Relaxed structures: PtTe2 on Mo0.25W0.75Se2

In the stack, the two sheets are strained by up to about 3% to share a cell.

The stack (Mo7Pt19Se56Te38W21), relaxed in r2SCAN+rVV10:
141
Lattice="17.3796 0 0 8.6898 15.0512 0 0 0 23.7945" pbc="T T F"
Se 3.724 0.717 6.995
Se 12.414 0.716 6.992
Se 9.312 1.791 6.99
Se 18.001 1.793 6.99
Se 6.207 2.866 6.99
Se 14.897 2.867 6.996
Se 3.103 3.942 6.992
Se 11.794 3.943 6.991
Se 8.689 5.017 6.992
Se 17.38 5.017 6.992
Se 5.586 6.091 6.991
Se 14.276 6.091 6.992
Se 11.172 7.168 6.991
Se 19.863 7.167 6.994
Se 8.069 8.242 6.992
Se 16.759 8.242 6.988
Se 13.655 9.317 6.995
Se 22.346 9.318 6.992
Se 10.553 10.392 6.992
Se 19.242 10.393 6.989
Se 7.449 11.467 6.994
Se 16.137 11.468 6.99
Se 13.035 12.542 6.992
Se 21.724 12.543 6.992
Se 9.932 13.617 6.989
Se 18.621 13.618 6.996
Se 15.517 14.693 6.992
Se 24.206 14.693 6.989
Mo -0.001 0.001 8.659
W 8.686 0.006 8.667
W 5.593 1.075 8.667
W 14.273 1.068 8.666
W 2.478 2.156 8.666
Mo 11.175 2.151 8.664
W 8.068 3.217 8.66
W 16.765 3.227 8.666
Mo 4.965 4.298 8.666
W 13.651 4.305 8.667
W 10.558 5.379 8.662
W 19.241 5.37 8.666
Mo 16.139 6.449 8.663
W 7.442 6.455 8.663
W 4.353 7.527 8.667
W 13.032 7.517 8.667
Mo 9.93 8.602 8.667
W 18.618 8.607 8.66
W 6.826 9.669 8.667
W 15.523 9.675 8.662
W 12.411 10.755 8.667
Mo 21.104 10.751 8.665
W 9.319 11.827 8.663
W 17.996 11.821 8.663
Mo 14.896 12.901 8.666
W 23.582 12.904 8.663
W 11.792 13.971 8.664
W 20.489 13.977 8.667
Se 3.721 0.719 10.339
Se 12.414 0.717 10.345
Se 9.317 1.796 10.335
Se 17.995 1.79 10.337
Se 6.212 2.863 10.338
Se 14.896 2.864 10.341
Se 3.103 3.942 10.347
Se 11.791 3.948 10.339
Se 8.687 5.015 10.322
Se 17.383 5.019 10.342
Se 5.586 6.087 10.342
Se 14.278 6.092 10.345
Se 11.168 7.169 10.343
Se 19.863 7.173 10.335
Se 8.067 8.24 10.344
Se 16.763 8.241 10.328
Se 13.657 9.313 10.339
Se 22.345 9.319 10.346
Se 10.555 10.395 10.344
Se 19.237 10.396 10.334
Se 7.454 11.469 10.335
Se 16.134 11.463 10.337
Se 13.034 12.544 10.343
Se 21.724 12.541 10.344
Se 9.931 13.622 10.329
Se 18.619 13.618 10.341
Se 15.519 14.693 10.346
Se 24.208 14.687 10.333
Te 15.401 0.442 14.001
Te 8.537 1.221 13.999
Te 1.689 2.02 13.997
Te 12.203 2.807 13.996
Te 5.337 3.607 13.997
Te 15.858 4.394 13.994
Te 9.004 5.19 14.005
Te 19.517 5.974 13.996
Te 12.662 6.771 13.994
Te 5.798 7.567 13.993
Te 16.312 8.357 14.005
Te 9.457 9.146 13.994
Te 19.984 9.937 14
Te 13.113 10.735 13.995
Te 23.631 11.523 13.996
Te 16.777 12.321 13.998
Te 9.915 13.103 14.004
Te 20.434 13.901 13.993
Te 13.576 14.692 13.994
Pt 0.311 0.17 15.388
Pt 10.83 0.962 15.388
Pt 3.969 1.754 15.39
Pt 14.488 2.547 15.392
Pt 7.627 3.339 15.388
Pt 18.148 4.13 15.389
Pt 11.287 4.924 15.389
Pt 4.426 5.715 15.389
Pt 14.945 6.507 15.391
Pt 8.085 7.3 15.39
Pt 18.605 8.091 15.388
Pt 11.744 8.883 15.388
Pt 22.264 9.676 15.392
Pt 15.402 10.468 15.389
Pt 8.542 11.26 15.389
Pt 19.062 12.053 15.388
Pt 12.201 12.844 15.391
Pt 22.72 13.637 15.388
Pt 15.86 14.43 15.392
Te 13.115 0.698 16.783
Te 6.257 1.49 16.784
Te 16.775 2.282 16.784
Te 9.915 3.075 16.782
Te 3.054 3.867 16.782
Te 13.573 4.66 16.785
Te 6.712 5.451 16.783
Te 17.233 6.243 16.783
Te 10.372 7.035 16.782
Te 20.891 7.828 16.784
Te 14.031 8.62 16.783
Te 7.171 9.411 16.785
Te 17.69 10.204 16.782
Te 10.829 10.996 16.782
Te 21.349 11.789 16.783
Te 14.487 12.58 16.785
Te 25.008 13.373 16.782
Te 18.147 14.164 16.783
Te 11.287 14.958 16.783
